Relaxed structures from a DFT study of interstitial H in amorphous In-Ga oxide (In:Ga = 1:2)

They can include metastable forms and reference structures, such as a clean host or a free molecule. Learned potentials proposed many of the starting structures, and made any amorphous part.

A periodic cell (Ga48HIn24O108, charge +1), relaxed in r2SCAN:
181
Lattice="13.1035 0 0 0 13.1035 0 0 0 13.1035" pbc="T T T"
O 5.536 1.179 0.021
O 3.161 10.007 0.036
O 3.057 12.884 0.048
In 9.32 10.331 0.18
Ga 4.476 6.103 0.326
O 0.731 8.28 0.481
O 6.479 6.531 0.79
O 8.637 8.433 0.838
O 0.579 11.185 0.851
O 5.983 9.498 1.016
O 10.811 0.729 1.131
Ga 3.229 1.299 1.086
O 6.034 3.507 1.13
O 8.605 2.834 1.248
O 3.662 7.76 1.233
In 7.809 4.859 1.325
O 9.74 5.981 1.369
In 6.924 1.58 1.534
Ga 11.701 5.347 1.467
Ga 4.216 9.534 1.53
Ga 0.392 3.115 1.618
O 11.042 9.929 1.559
O 11.581 3.435 1.706
Ga 6.957 8.092 1.69
O 9.072 11.695 1.692
Ga 10.194 2.297 1.991
O 4.278 5.356 2.029
O 1.65 1.862 2.061
O 0.432 4.833 2.285
O 12.014 6.988 2.339
Ga 0.549 7.877 2.301
In 10.146 7.956 2.303
In 11.027 11.976 2.362
O 4.144 0.967 2.6
O 6.841 12.905 2.562
Ga 5.268 3.868 2.815
In 1.29 11.119 2.836
O 3.259 10.176 2.932
Ga 3.599 6.792 3.012
O 1.778 6.904 3.282
O 7.76 7.764 3.297
O 0.242 9.376 3.334
Ga 8.126 11.843 3.253
O 6.932 4.909 3.366
O 12.692 12.419 3.387
O 4.92 8.155 3.467
Ga 2.762 1.584 3.739
O 6.462 2.387 3.65
O 3.71 3.305 3.719
O 9.658 2.229 3.759
O 2.098 12.708 3.912
Ga 0.571 5.521 4.033
In 5.588 0.425 4.098
O 10.126 8.69 4.244
O 7.513 10.409 4.23
O 9.742 12.279 4.209
In 6.274 6.667 4.417
Ga 4.301 9.614 4.51
In 8.079 3.448 4.663
O 4.31 5.987 4.664
O 1.283 1.824 4.849
O 4.928 11.444 4.75
Ga 0.376 0.125 4.864
O 12.419 4.117 4.882
Ga 8.368 8.847 4.862
In 12.079 8.954 4.941
O 9.71 5.163 5.145
O 12.75 6.83 5.071
Ga 3.554 4.411 5.162
O 3.958 0.954 5.346
O 1.762 4.718 5.325
In 10.167 1.014 5.352
O 7.124 12.858 5.45
O 2.839 9.839 5.684
O 11.638 10.88 5.749
In 3.047 12.023 5.673
Ga 0.674 3.251 5.768
Ga 6.487 11.046 5.779
O 7.607 7.424 5.899
O 5.68 9.249 5.902
Ga 9.899 11.296 5.868
O 12.134 0.954 5.967
Ga 11.31 4.922 6.091
O 7.272 4.726 6.264
O 1.013 12.205 6.29
O 8.677 2.15 6.379
O 4.622 3.616 6.44
Ga 8.655 5.974 6.409
O 8.813 9.946 6.455
Ga 0.315 7.119 6.806
Ga 4.51 1.775 6.874
O 12.833 8.836 6.897
O 9.498 12.73 6.946
Ga 7.702 0.476 7.097
O 2.11 7.419 7.208
O 5.139 6.447 7.335
Ga 5.864 4.701 7.4
Ga 5.853 8.232 7.419
Ga 2.652 9.217 7.374
In 12.927 10.925 7.427
O 0.489 2.858 7.547
O 10.7 3.862 7.503
O 12.51 5.688 7.5
O 3.673 12.1 7.622
O 6.03 1.182 7.683
Ga 12.692 1.277 7.749
O 6.757 11.306 7.654
O 9.651 6.287 7.863
Ga 3.38 6.356 7.992
Ga 9.556 2.531 8.134
O 2.593 4.713 8.09
O 3.192 1.71 8.168
O 4.228 8.858 8.329
Ga 8.29 10.175 8.284
O 1.541 10.163 8.518
O 11.068 1.436 8.553
O 7.211 8.642 8.576
O 0.684 0.088 8.776
Ga 2.605 0.054 8.76
O 8.384 1.19 8.816
O 5.672 3.786 8.938
In 0.594 4.533 8.872
In 5.135 11.45 9.012
Ga 10.575 4.975 9.057
O 9.823 9.19 9.121
O 11.701 11.364 9.078
In 3.659 3.368 9.348
H 7.796 5.008 9.382
O 7.293 5.851 9.406
In 8.811 7.427 9.437
In 10.242 12.929 9.492
O 9.133 3.785 9.594
O 8.713 11.491 9.554
In 6.555 1.92 9.671
O 3.692 6.594 9.787
O 12.047 4.075 10.064
O 0.735 6.333 10.142
O 3.488 12.286 10.139
Ga 11.042 10.018 10.171
Ga 4.168 8.426 10.256
Ga 1.172 9.801 10.257
O 10.416 6.312 10.372
O 6.22 12.888 10.394
O 5.215 9.983 10.501
Ga 0.398 0.007 10.671
O 2.123 4.042 10.653
O 12.631 9.05 10.744
O 4.648 2.168 10.772
O 1.757 1.187 10.948
Ga 2.361 5.923 10.893
O 2.425 8.682 10.99
Ga 7.818 12.22 11.004
O 11.805 0.368 11.14
In 12.199 6.911 11.272
O 1.018 11.394 11.251
O 9.152 0.295 11.442
Ga 8.825 3.53 11.447
In 6.576 6.033 11.372
O 7.14 2.855 11.483
O 8.009 7.737 11.458
In 4.452 0.225 11.608
O 5.151 7.624 11.723
Ga 1.915 2.693 11.927
Ga 11.992 3.734 11.877
O 10.814 10.718 11.882
In 6.454 9.248 11.991
O 10.407 2.779 12.103
O 5.036 4.86 12.086
O 7.644 10.889 12.219
O 8.427 5.198 12.293
Ga 10.59 0.9 12.403
Ga 5.312 3.012 12.45
O 2.701 6.342 12.596
O 10.916 7.928 12.605
O 12.042 5.355 12.736
Ga 9.338 6.949 12.654
O 0.313 2.94 12.814
Ga 2.025 11.433 12.841
Ga 2.459 8.204 12.876
In 12.344 9.711 13.014
O 3.347 2.755 13.069

A periodic cell (Ga48HIn24O108, charge +1), relaxed in HSE06:
181
Lattice="13.1035 0 0 0 13.1035 0 0 0 13.1035" pbc="T T T"
O 5.58 1.19 0.014
O 3.175 10.003 0.038
O 3.074 12.886 0.042
In 9.322 10.342 0.173
Ga 4.466 6.097 0.329
O 0.744 8.297 0.49
O 6.497 6.529 0.784
O 8.665 8.449 0.842
O 0.607 11.178 0.846
O 5.984 9.49 0.996
O 10.787 0.725 1.127
Ga 3.208 1.291 1.098
O 6.046 3.513 1.138
O 3.671 7.755 1.223
O 8.601 2.839 1.266
In 7.818 4.863 1.333
O 9.739 5.994 1.379
In 6.924 1.594 1.55
Ga 11.697 5.349 1.462
Ga 4.221 9.524 1.534
Ga 0.387 3.121 1.613
O 11.053 9.948 1.55
O 11.579 3.432 1.701
Ga 6.978 8.099 1.659
O 9.07 11.671 1.704
Ga 10.192 2.299 1.994
O 4.288 5.361 2.03
O 1.642 1.87 2.065
O 0.411 4.83 2.292
O 12.018 6.996 2.317
Ga 0.554 7.876 2.304
In 10.172 7.974 2.284
In 11.017 11.981 2.365
O 4.127 0.945 2.606
O 6.855 12.929 2.582
Ga 5.281 3.877 2.817
In 1.289 11.113 2.833
O 3.261 10.183 2.924
Ga 3.601 6.792 3.008
O 1.783 6.89 3.261
O 7.731 7.796 3.284
O 0.248 9.373 3.337
Ga 8.123 11.844 3.256
O 6.944 4.915 3.366
O 12.684 12.409 3.382
O 4.892 8.161 3.47
Ga 2.762 1.575 3.748
O 6.464 2.391 3.656
O 3.725 3.293 3.709
O 9.664 2.238 3.764
O 2.085 12.688 3.929
Ga 0.573 5.518 4.032
In 5.581 0.425 4.102
O 10.125 8.682 4.224
O 9.738 12.291 4.204
O 7.524 10.428 4.256
In 6.275 6.687 4.389
Ga 4.287 9.62 4.513
O 4.334 5.972 4.645
In 8.081 3.45 4.664
O 4.914 11.443 4.766
Ga 0.369 0.111 4.865
O 1.282 1.81 4.853
O 12.427 4.12 4.895
Ga 8.37 8.848 4.857
In 12.07 8.959 4.926
O 12.771 6.845 5.045
Ga 3.56 4.407 5.138
O 9.711 5.141 5.17
In 10.172 1.019 5.345
O 1.772 4.701 5.303
O 3.957 0.949 5.351
O 7.09 12.863 5.473
O 2.84 9.846 5.698
O 11.614 10.867 5.75
In 3.034 12.021 5.691
Ga 0.682 3.244 5.762
Ga 6.469 11.044 5.789
O 7.62 7.405 5.862
O 5.676 9.23 5.891
Ga 9.882 11.304 5.865
O 12.131 0.955 5.963
Ga 11.306 4.892 6.106
O 7.272 4.709 6.271
O 0.992 12.189 6.295
O 8.692 2.16 6.372
O 4.602 3.612 6.431
Ga 8.645 5.963 6.411
O 8.823 9.94 6.46
Ga 0.309 7.119 6.781
Ga 4.506 1.776 6.877
O 12.821 8.83 6.87
O 9.484 12.75 6.918
Ga 7.71 0.529 7.075
O 2.097 7.411 7.202
O 5.128 6.44 7.339
Ga 5.845 4.695 7.377
Ga 5.831 8.235 7.42
Ga 2.636 9.204 7.374
In 12.911 10.902 7.413
O 0.479 2.864 7.541
O 10.707 3.856 7.526
O 12.51 5.69 7.48
O 3.654 12.112 7.637
O 6.029 1.193 7.682
Ga 12.692 1.278 7.746
O 6.716 11.244 7.66
O 9.62 6.269 7.88
Ga 3.373 6.364 8.002
O 2.581 4.724 8.114
O 3.2 1.724 8.179
Ga 9.568 2.526 8.151
O 4.204 8.823 8.323
Ga 8.275 10.158 8.279
O 1.514 10.137 8.514
O 11.067 1.412 8.552
O 7.214 8.612 8.555
O 0.691 0.11 8.785
Ga 2.607 0.077 8.777
O 8.374 1.21 8.807
O 5.661 3.782 8.914
In 0.583 4.543 8.862
In 5.132 11.483 9.021
Ga 10.562 4.977 9.068
O 11.696 11.343 9.068
O 9.796 9.185 9.156
In 3.662 3.378 9.351
H 7.783 5.005 9.42
In 8.798 7.417 9.448
O 7.291 5.847 9.465
O 8.706 11.507 9.517
In 10.255 12.912 9.495
O 9.145 3.782 9.607
In 6.554 1.934 9.666
O 3.672 6.599 9.793
O 12.052 4.082 10.065
O 3.512 12.329 10.148
O 0.723 6.319 10.16
Ga 11.046 10.002 10.173
Ga 4.163 8.423 10.253
Ga 1.169 9.801 10.26
O 10.421 6.321 10.366
O 6.227 12.9 10.398
O 5.216 9.981 10.47
Ga 0.406 0.009 10.676
O 2.14 4.041 10.662
O 4.66 2.184 10.773
O 12.634 9.048 10.75
Ga 2.353 5.918 10.895
O 1.749 1.193 10.961
O 2.428 8.693 10.994
Ga 7.825 12.22 10.981
O 11.813 0.349 11.148
O 1.042 11.398 11.246
In 12.192 6.906 11.274
O 9.174 0.271 11.425
In 6.589 6.05 11.418
O 7.148 2.866 11.469
Ga 8.829 3.538 11.452
O 8.014 7.743 11.477
In 4.47 0.255 11.62
O 5.164 7.637 11.707
Ga 1.924 2.696 11.931
Ga 11.995 3.736 11.875
O 10.82 10.694 11.885
In 6.443 9.264 11.97
O 10.412 2.775 12.097
O 5.054 4.866 12.105
O 7.661 10.878 12.188
O 8.444 5.199 12.309
Ga 10.593 0.899 12.396
Ga 5.333 3.016 12.453
O 2.706 6.35 12.59
O 10.93 7.917 12.612
O 12.032 5.351 12.734
Ga 9.346 6.954 12.662
O 0.322 2.957 12.812
Ga 2.048 11.431 12.838
Ga 2.464 8.209 12.876
In 12.352 9.711 13.021
O 3.357 2.729 13.069

A periodic cell (Ga48HIn24O108, charge +1), relaxed in r2SCAN:
181
Lattice="13.1035 0 0 0 13.1035 0 0 0 13.1035" pbc="T T T"
O 3.102 9.984 0.03
O 3.085 12.829 0.036
O 5.412 1.177 0.093
In 9.289 10.326 0.186
Ga 4.516 6.145 0.274
O 0.683 8.241 0.463
O 8.584 8.42 0.797
O 0.55 11.178 0.844
O 6.404 6.553 0.882
Ga 3.356 1.254 1.044
O 5.957 9.508 1.016
O 5.995 3.506 1.138
O 10.869 0.827 1.175
O 3.644 7.766 1.228
O 8.615 2.888 1.276
In 7.708 4.885 1.292
Ga 11.44 5.352 1.316
O 9.649 5.959 1.323
In 6.918 1.619 1.542
Ga 4.187 9.546 1.504
O 11.021 9.907 1.546
Ga 0.39 2.945 1.574
Ga 6.926 8.113 1.732
O 9.1 11.755 1.654
O 11.676 3.539 1.832
O 1.674 1.725 2.001
Ga 10.21 2.38 2.038
O 4.157 5.314 1.955
H 1.889 4.708 2.205
In 10.154 7.939 2.223
O 12.037 6.796 2.326
Ga 0.511 7.825 2.278
In 11.04 11.995 2.349
O 0.961 4.521 2.438
O 6.853 12.934 2.546
O 4.16 0.96 2.625
Ga 5.224 3.903 2.825
In 1.292 11.1 2.825
O 3.253 10.177 2.925
Ga 3.635 6.793 2.984
O 1.779 6.843 3.205
Ga 8.142 11.875 3.226
O 7.766 7.758 3.309
O 0.219 9.339 3.282
O 6.887 4.92 3.38
O 12.706 12.394 3.377
O 4.934 8.157 3.48
Ga 2.755 1.573 3.713
O 6.457 2.4 3.662
O 9.669 2.303 3.793
O 3.698 3.31 3.758
O 2.095 12.694 3.917
In 5.602 0.445 4.11
Ga 0.651 5.552 4.142
O 10.155 8.671 4.179
O 7.541 10.422 4.185
O 9.754 12.316 4.181
In 6.287 6.665 4.492
Ga 4.308 9.63 4.502
O 4.329 5.954 4.602
In 8.021 3.467 4.723
O 4.943 11.456 4.73
O 1.258 1.834 4.798
Ga 8.401 8.853 4.823
Ga 0.371 0.121 4.857
O 12.489 4.188 4.872
In 12.081 8.978 4.931
O 12.843 6.916 5.061
O 9.74 5.163 5.153
Ga 3.645 4.391 5.253
O 3.965 0.968 5.364
In 10.129 1.043 5.369
O 1.837 4.733 5.403
O 7.149 12.87 5.428
O 2.838 9.849 5.671
O 11.652 10.911 5.715
Ga 6.515 11.06 5.746
In 3.064 12.044 5.665
Ga 0.731 3.262 5.762
Ga 9.913 11.326 5.834
O 12.116 0.952 5.945
O 7.667 7.458 5.909
O 5.694 9.288 5.906
Ga 11.319 4.889 6.115
O 7.264 4.798 6.327
O 1.017 12.23 6.303
O 8.645 2.156 6.407
Ga 8.698 5.99 6.41
O 8.825 9.978 6.415
O 4.666 3.676 6.577
Ga 0.311 7.171 6.832
Ga 4.542 1.847 6.866
O 12.763 8.861 6.92
O 9.497 12.729 6.94
Ga 7.664 0.389 7.151
O 2.105 7.472 7.236
O 5.095 6.529 7.274
Ga 5.818 8.289 7.442
Ga 2.663 9.274 7.382
In 12.909 10.95 7.426
O 0.472 2.857 7.528
O 10.68 3.862 7.525
O 12.527 5.7 7.456
O 6.8 11.425 7.635
O 3.657 12.013 7.621
O 6.021 1.183 7.707
Ga 12.687 1.266 7.724
Ga 6.146 4.987 7.787
O 9.701 6.305 7.873
Ga 3.36 6.343 7.955
O 3.19 1.676 8.148
Ga 9.535 2.507 8.143
O 2.544 4.728 8.118
Ga 8.326 10.233 8.251
O 4.229 8.97 8.361
O 11.072 1.428 8.548
O 1.505 10.171 8.52
O 7.174 8.789 8.556
Ga 2.611 0.017 8.732
O 0.678 0.092 8.776
O 8.379 1.145 8.843
In 0.549 4.542 8.852
In 5.133 11.383 9.01
O 5.65 3.814 9.079
Ga 10.456 4.967 9.098
O 7.094 6.028 9.121
O 9.807 9.169 9.079
O 11.695 11.371 9.095
In 3.633 3.347 9.309
In 8.696 7.436 9.338
In 10.25 12.952 9.54
O 9.135 3.704 9.625
O 8.752 11.486 9.58
In 6.541 1.91 9.683
O 3.678 6.605 9.758
O 11.996 4.116 10.046
O 0.702 6.328 10.14
Ga 11 10.011 10.146
O 3.477 12.246 10.118
Ga 1.131 9.783 10.249
Ga 4.139 8.428 10.279
O 6.221 12.857 10.404
O 10.282 6.318 10.454
O 2.099 4.024 10.648
O 5.191 9.97 10.563
Ga 0.381 -0.001 10.664
O 12.586 9.026 10.737
O 4.604 2.135 10.78
Ga 2.343 5.912 10.869
O 1.755 1.147 10.977
O 2.384 8.665 10.983
Ga 7.819 12.198 11.017
In 6.474 5.936 11.067
O 11.797 0.397 11.169
In 12.147 6.897 11.247
O 0.973 11.375 11.247
O 7.926 7.698 11.361
O 9.151 0.267 11.503
Ga 8.766 3.514 11.45
In 4.451 0.18 11.581
O 7.121 2.745 11.55
O 5.122 7.563 11.732
Ga 11.98 3.693 11.826
Ga 1.917 2.669 11.919
O 10.783 10.677 11.873
In 6.45 9.18 12.008
O 5.047 4.847 12.066
O 10.379 2.804 12.15
O 8.303 5.19 12.239
O 7.622 10.852 12.209
Ga 10.576 0.924 12.444
Ga 5.26 3.003 12.443
Ga 9.266 6.923 12.474
O 2.689 6.331 12.576
O 12.061 5.309 12.699
O 10.885 7.847 12.671
O 0.277 2.884 12.788
Ga 1.993 11.429 12.826
Ga 2.422 8.181 12.872
In 12.325 9.706 12.995
O 3.311 2.785 13.095

A periodic cell (Ga48HIn24O108, charge +1), relaxed in HSE06:
181
Lattice="13.1035 0 0 0 13.1035 0 0 0 13.1035" pbc="T T T"
O 3.126 9.98 0.027
O 3.108 12.834 0.028
O 5.436 1.195 0.1
In 9.295 10.336 0.175
Ga 4.51 6.142 0.287
O 0.696 8.261 0.466
O 8.614 8.442 0.804
O 0.588 11.175 0.836
O 6.418 6.549 0.868
O 5.957 9.497 0.997
Ga 3.348 1.25 1.054
O 6.008 3.519 1.15
O 10.839 0.821 1.17
O 3.646 7.761 1.224
O 8.611 2.892 1.289
In 7.718 4.892 1.304
Ga 11.431 5.348 1.321
O 9.649 5.963 1.334
Ga 4.193 9.533 1.513
O 11.044 9.936 1.528
In 6.915 1.637 1.561
Ga 0.391 2.948 1.569
Ga 6.955 8.116 1.689
O 9.097 11.723 1.668
O 11.674 3.532 1.829
O 1.671 1.729 2.004
Ga 10.204 2.379 2.042
O 4.169 5.323 1.965
H 1.87 4.721 2.198
In 10.198 7.961 2.173
O 12.043 6.803 2.303
Ga 0.518 7.825 2.276
O 0.952 4.519 2.439
In 11.026 12.002 2.356
O 4.146 0.938 2.633
O 6.866 12.96 2.563
Ga 5.236 3.916 2.831
In 1.286 11.097 2.823
O 3.25 10.189 2.914
Ga 3.629 6.792 2.99
O 1.777 6.831 3.193
Ga 8.135 11.876 3.229
O 7.711 7.794 3.302
O 0.223 9.335 3.283
O 6.897 4.927 3.393
O 12.696 12.389 3.37
O 4.885 8.165 3.488
Ga 2.754 1.566 3.719
O 6.461 2.406 3.673
O 3.711 3.3 3.746
O 9.668 2.309 3.799
O 2.077 12.675 3.932
In 5.595 0.446 4.113
Ga 0.657 5.543 4.145
O 10.15 8.659 4.136
O 7.554 10.442 4.218
O 9.747 12.329 4.177
In 6.279 6.696 4.464
Ga 4.285 9.638 4.504
O 4.348 5.942 4.595
In 8.016 3.473 4.736
O 4.926 11.453 4.746
O 1.26 1.821 4.804
Ga 8.404 8.849 4.809
Ga 0.364 0.11 4.857
O 12.499 4.184 4.885
In 12.062 8.972 4.908
O 12.852 6.916 5.037
Ga 3.654 4.381 5.239
O 9.747 5.147 5.178
O 3.964 0.957 5.368
In 10.138 1.048 5.359
O 1.846 4.717 5.388
O 7.116 12.874 5.447
O 2.829 9.858 5.681
O 11.626 10.891 5.706
In 3.048 12.045 5.681
Ga 0.739 3.254 5.762
Ga 6.492 11.057 5.757
Ga 9.893 11.33 5.828
O 12.113 0.955 5.942
O 7.685 7.434 5.87
O 5.686 9.266 5.89
Ga 11.323 4.866 6.126
O 0.99 12.22 6.308
O 8.66 2.159 6.401
O 7.289 4.775 6.377
Ga 8.701 5.984 6.418
O 8.844 9.961 6.419
O 4.641 3.658 6.565
Ga 0.31 7.169 6.802
Ga 4.539 1.844 6.868
O 12.754 8.852 6.881
O 9.482 12.746 6.91
Ga 7.678 0.454 7.121
O 2.098 7.46 7.223
O 5.099 6.521 7.303
O 12.53 5.705 7.441
Ga 5.789 8.298 7.44
Ga 2.643 9.262 7.38
In 12.89 10.923 7.404
O 0.461 2.862 7.526
O 10.685 3.863 7.546
O 6.762 11.36 7.637
O 3.63 12.014 7.635
O 6.017 1.173 7.709
Ga 12.689 1.264 7.722
Ga 6.171 5.007 7.825
O 9.682 6.296 7.901
Ga 3.357 6.346 7.962
O 2.532 4.737 8.139
O 3.197 1.679 8.158
Ga 9.549 2.507 8.156
Ga 8.307 10.214 8.242
O 4.202 8.942 8.352
O 11.071 1.406 8.544
O 7.177 8.749 8.53
O 1.471 10.141 8.51
Ga 2.608 0.032 8.747
O 0.684 0.112 8.788
O 8.373 1.168 8.832
In 0.538 4.554 8.843
O 5.636 3.787 9.047
In 5.13 11.419 9.012
Ga 10.448 4.973 9.115
O 9.779 9.163 9.116
O 11.685 11.35 9.073
O 7.096 6.005 9.185
In 3.631 3.349 9.303
In 8.679 7.43 9.35
O 8.742 11.501 9.541
In 10.259 12.936 9.534
O 9.153 3.702 9.638
In 6.536 1.916 9.676
O 3.657 6.614 9.762
O 12 4.133 10.049
Ga 11.004 9.998 10.143
O 3.502 12.286 10.127
O 0.691 6.313 10.166
Ga 1.128 9.784 10.249
Ga 4.133 8.429 10.27
O 6.225 12.868 10.411
O 10.28 6.331 10.481
O 5.2 9.967 10.521
Ga 0.387 0.002 10.672
O 2.115 4.021 10.652
O 12.588 9.025 10.744
O 4.611 2.151 10.786
Ga 2.341 5.904 10.87
O 1.746 1.151 10.997
O 2.388 8.682 10.985
Ga 7.826 12.197 10.993
In 6.49 5.965 11.127
O 11.8 0.377 11.173
O 0.995 11.378 11.245
In 12.152 6.899 11.265
O 7.93 7.703 11.383
O 9.169 0.247 11.482
O 7.123 2.752 11.534
Ga 8.766 3.515 11.452
In 4.47 0.21 11.591
O 5.13 7.584 11.717
Ga 11.979 3.697 11.826
Ga 1.926 2.675 11.923
O 10.79 10.654 11.871
In 6.436 9.204 11.987
O 10.382 2.797 12.142
O 5.062 4.856 12.084
O 7.641 10.843 12.18
O 8.319 5.187 12.25
Ga 10.577 0.922 12.434
Ga 5.272 3.01 12.448
Ga 9.295 6.906 12.443
O 2.699 6.341 12.569
O 12.042 5.305 12.703
O 10.899 7.836 12.692
O 0.285 2.904 12.787
Ga 2.027 11.427 12.819
Ga 2.431 8.188 12.868
In 12.347 9.727 12.996
O 3.317 2.77 13.098

A periodic cell (Ga48HIn24O108, charge +1), relaxed in r2SCAN:
181
Lattice="13.1035 0 0 0 13.1035 0 0 0 13.1035" pbc="T T T"
O 3.321 2.839 0.012
O 3.096 10.021 0.023
O 5.387 1.173 0.088
O 3.056 12.878 0.061
Ga 4.574 6.27 0.157
In 9.304 10.329 0.171
O 0.69 8.268 0.454
O 8.535 8.493 0.855
O 0.545 11.208 0.854
O 6.355 6.536 0.995
O 5.952 9.52 1.004
Ga 3.354 1.304 1.066
O 10.846 0.751 1.154
O 8.587 2.824 1.239
O 5.998 3.473 1.208
O 3.671 7.803 1.208
In 7.741 4.881 1.303
O 9.7 5.944 1.262
In 6.938 1.539 1.48
Ga 11.689 5.327 1.465
Ga 4.19 9.598 1.488
O 11.037 9.944 1.534
Ga 0.394 3.077 1.635
O 9.093 11.752 1.643
O 11.582 3.438 1.734
H 3.276 4.762 1.689
O 4.059 5.316 1.832
Ga 6.906 8.137 1.775
Ga 10.177 2.308 2.008
O 1.713 1.878 2.061
In 10.126 7.946 2.163
O 0.478 4.802 2.286
O 11.99 6.962 2.318
Ga 0.521 7.866 2.284
In 11.051 11.984 2.347
O 6.839 12.891 2.535
O 4.197 1.008 2.632
In 1.292 11.13 2.835
O 3.264 10.202 2.922
Ga 5.423 3.68 2.983
Ga 3.612 6.867 2.962
O 1.794 6.9 3.213
Ga 8.146 11.834 3.207
O 7.741 7.717 3.342
O 0.241 9.378 3.295
O 6.929 4.865 3.422
O 12.712 12.432 3.388
O 4.948 8.172 3.463
Ga 2.783 1.589 3.738
O 6.553 2.321 3.745
O 3.761 3.343 3.732
O 9.677 2.254 3.784
O 2.122 12.723 3.908
Ga 0.608 5.509 4.028
In 5.622 0.389 4.12
O 10.134 8.672 4.147
O 7.532 10.392 4.173
O 9.753 12.286 4.176
O 4.348 5.954 4.505
In 6.302 6.642 4.51
Ga 4.324 9.631 4.496
O 4.96 11.446 4.745
In 8.129 3.464 4.769
Ga 8.4 8.826 4.822
Ga 0.393 0.14 4.867
O 1.314 1.837 4.863
O 12.462 4.121 4.914
In 12.063 8.938 4.89
O 12.835 6.868 5.008
Ga 3.635 4.433 5.219
O 9.742 5.137 5.213
O 1.826 4.731 5.314
O 3.995 0.976 5.355
In 10.162 1.005 5.361
O 7.174 12.838 5.44
O 2.859 9.848 5.665
O 11.643 10.872 5.7
In 3.075 12.041 5.662
Ga 0.739 3.275 5.792
Ga 6.542 11.032 5.762
Ga 9.91 11.301 5.828
O 7.68 7.435 5.942
O 5.711 9.265 5.902
O 12.14 0.946 5.965
Ga 11.337 4.858 6.158
O 7.285 4.774 6.349
O 1.03 12.209 6.291
O 8.701 2.136 6.42
O 8.795 9.974 6.413
O 4.656 3.711 6.548
Ga 8.708 5.976 6.478
Ga 4.559 1.875 6.849
Ga 0.351 7.138 6.753
O 12.804 8.829 6.859
O 9.518 12.708 6.942
Ga 7.686 0.388 7.148
O 5.092 6.519 7.242
O 2.134 7.459 7.2
O 12.562 5.697 7.439
Ga 5.836 8.273 7.442
Ga 2.676 9.262 7.371
In 12.914 10.908 7.389
O 0.486 2.863 7.561
O 10.689 3.864 7.588
O 3.683 12.007 7.613
O 6.047 1.221 7.677
Ga 12.703 1.268 7.74
O 6.794 11.407 7.651
Ga 6.128 4.97 7.769
O 9.717 6.289 7.945
Ga 3.366 6.332 7.951
O 3.216 1.671 8.136
O 2.531 4.727 8.114
Ga 9.551 2.488 8.168
Ga 8.327 10.226 8.257
O 4.246 8.972 8.361
O 1.513 10.159 8.504
O 11.087 1.416 8.563
O 7.178 8.779 8.575
Ga 2.63 0.006 8.706
O 0.709 0.104 8.78
O 8.379 1.129 8.844
In 0.527 4.553 8.877
In 5.135 11.349 9.026
O 5.633 3.816 9.081
O 7.093 6.03 9.085
O 9.816 9.16 9.09
O 11.711 11.345 9.062
Ga 10.436 4.939 9.174
In 3.611 3.339 9.315
In 8.697 7.442 9.375
In 10.273 12.922 9.53
O 8.757 11.481 9.57
In 6.528 1.896 9.675
O 9.114 3.672 9.661
O 3.693 6.609 9.751
O 11.991 4.145 10.104
O 0.7 6.35 10.143
Ga 11.021 10.005 10.145
O 3.471 12.232 10.113
Ga 1.152 9.803 10.243
Ga 4.16 8.419 10.279
O 6.204 12.852 10.404
O 10.266 6.3 10.552
O 5.226 9.931 10.583
Ga 0.415 0.021 10.665
O 2.1 4.045 10.656
O 12.612 9.039 10.74
O 4.592 2.144 10.787
Ga 2.341 5.932 10.857
O 1.778 1.175 11.005
In 6.527 5.859 11.031
O 2.408 8.682 10.975
Ga 7.819 12.202 10.999
O 11.818 0.368 11.153
O 0.99 11.391 11.247
In 12.179 6.921 11.298
O 7.953 7.615 11.41
O 9.156 0.268 11.482
Ga 8.764 3.421 11.49
In 4.414 0.192 11.575
O 7.1 2.688 11.563
O 5.162 7.527 11.742
Ga 1.911 2.705 11.947
Ga 11.969 3.721 11.903
O 10.797 10.71 11.854
In 6.511 9.141 12.022
O 10.396 2.758 12.142
O 5.091 4.843 12.08
O 8.284 5.104 12.244
O 7.639 10.844 12.18
Ga 10.601 0.881 12.429
Ga 9.38 6.768 12.428
Ga 5.259 3.003 12.459
O 2.716 6.372 12.551
O 10.864 7.916 12.648
O 12.046 5.351 12.743
O 0.296 2.926 12.827
Ga 1.982 11.465 12.84
Ga 2.416 8.218 12.865
In 12.33 9.735 12.99
